Relaxed structures: Im-3m Na(110) on Fd-3m YIr2(111)

8 cells of Na(110) on 4 of YIr2(111), with [3-31] along [1-21]; the film is strained by +2.1% and −3.3% in the plane and +0.7% along its normal. The learned potential PET-MAD placed the film on the substrate, for up to three pairs of terminations. DFT then relaxed up to 6 Å on each side of the interface, with the rest of the substrate held and the rest of the film rigid, and the same atoms of each slab alone.

The interface (Ir48Na32Y24), relaxed in r2SCAN+rVV10:
104
Lattice="0 9.2022 0 -10.6258 0 0 0 0 35.84" pbc="T T F"
Ir -9.304 0.755 6.642
Ir -6.617 0.752 6.64
Ir -3.991 0.755 6.642
Ir -1.304 0.752 6.64
Ir -7.965 3.083 6.636
Ir -2.653 3.083 6.636
Ir -9.273 5.353 6.64
Ir -6.647 5.357 6.642
Ir -3.96 5.353 6.64
Ir -1.334 5.357 6.642
Ir -10.622 7.684 6.636
Ir -5.309 7.684 6.636
Y -10.621 3.065 7.906
Y -5.308 3.065 7.906
Y -7.964 7.666 7.906
Y -2.651 7.666 7.906
Ir -7.964 1.535 8.756
Ir -2.651 1.535 8.756
Ir -10.62 6.136 8.756
Ir -5.308 6.136 8.756
Y -7.965 4.599 9.22
Y -2.653 4.599 9.22
Y -10.622 9.2 9.22
Y -5.309 9.2 9.22
Ir -9.31 2.305 10.859
Ir -6.619 2.31 10.854
Ir -3.997 2.305 10.859
Ir -1.306 2.31 10.854
Ir -10.622 4.584 10.856
Ir -5.309 4.584 10.856
Ir -9.275 6.911 10.854
Ir -6.654 6.906 10.859
Ir -3.962 6.911 10.854
Ir -1.341 6.906 10.859
Ir -7.965 9.185 10.856
Ir -2.652 9.185 10.856
Y -5.313 0 12.501
Y 0 0 12.501
Y -7.969 4.601 12.501
Y -2.657 4.601 12.501
Ir -5.305 3.063 13.085
Ir -0.012 3.06 13.096
Ir -7.968 7.674 13.08
Ir -2.645 7.667 13.098
Y -7.973 1.538 13.468
Y -2.655 1.535 13.505
Y -5.304 6.138 13.462
Y 0 6.137 13.491
Ir -5.314 1.512 15.218
Ir -0.017 1.512 15.237
Ir -3.968 3.849 15.226
Ir -9.287 3.86 15.218
Ir -6.658 3.851 15.194
Ir -7.961 6.111 15.188
Ir -2.635 6.112 15.227
Ir -9.309 8.452 15.217
Ir -6.617 8.454 15.2
Ir -3.987 8.466 15.233
Ir -1.34 3.854 15.254
Ir -1.312 8.46 15.254
Y -5.267 6.138 16.644
Y -8.006 1.53 16.659
Y -10.591 6.16 16.722
Y -2.688 1.564 16.756
Ir -7.941 4.615 17.423
Ir -2.674 4.595 17.484
Ir -10.592 9.182 17.483
Ir -5.344 9.198 17.453
Y -7.875 7.655 17.745
Y -10.617 3.094 17.782
Y -5.418 3.085 17.765
Y -2.632 7.673 17.786
Na -7.571 1.093 20.12
Na -5.467 6.13 20.096
Na -1.536 5.46 20.23
Na -4.468 0.105 20.278
Na -0.923 0.973 20.287
Na -3.381 3.255 20.341
Na -8.377 4.44 20.288
Na -9.969 7.64 20.297
Na -6.375 3.337 23.138
Na -7.852 6.869 23.192
Na -9.23 1.131 23.33
Na -10.539 4.514 23.285
Na -3.859 5.723 23.338
Na -1.326 7.991 23.301
Na -2.542 2.196 23.489
Na -5.278 9.138 23.511
Na -7.197 0.552 26.327
Na -0.556 1.703 26.327
Na -4.541 2.853 26.327
Na -8.525 4.003 26.327
Na -1.884 5.154 26.327
Na -5.869 6.304 26.327
Na -9.854 7.454 26.327
Na -3.212 8.604 26.327
Na -9.189 1.132 29.304
Na -2.548 2.282 29.304
Na -6.533 3.432 29.304
Na -10.517 4.582 29.304
Na -3.876 5.733 29.304
Na -7.861 6.883 29.304
Na -1.22 8.033 29.304
Na -5.205 9.184 29.304

The strained slab of Im-3m Na(110) alone (Na32), relaxed in r2SCAN+rVV10:
32
Lattice="0 9.2022 0 -10.6258 0 0 0 0 22.4" pbc="T T F"
Na -7.212 0.533 6.774
Na -0.568 1.685 6.791
Na -4.565 2.83 6.785
Na -8.538 3.983 6.786
Na -1.903 5.129 6.788
Na -5.879 6.294 6.801
Na -9.869 7.441 6.798
Na -3.221 8.588 6.765
Na -9.189 1.135 9.707
Na -2.553 2.297 9.707
Na -6.537 3.44 9.709
Na -10.52 4.59 9.712
Na -3.881 5.734 9.71
Na -7.866 6.898 9.719
Na -1.24 8.044 9.709
Na -5.204 9.184 9.7
Na -7.184 0.581 12.658
Na -0.543 1.731 12.658
Na -4.527 2.881 12.658
Na -8.512 4.032 12.658
Na -1.871 5.182 12.658
Na -5.856 6.332 12.658
Na -9.84 7.483 12.658
Na -3.199 8.633 12.658
Na -5.191 0.01 15.635
Na -9.176 1.16 15.635
Na -2.535 2.31 15.635
Na -6.52 3.461 15.635
Na -10.504 4.611 15.635
Na -3.863 5.761 15.635
Na -7.848 6.912 15.635
Na -1.207 8.062 15.635
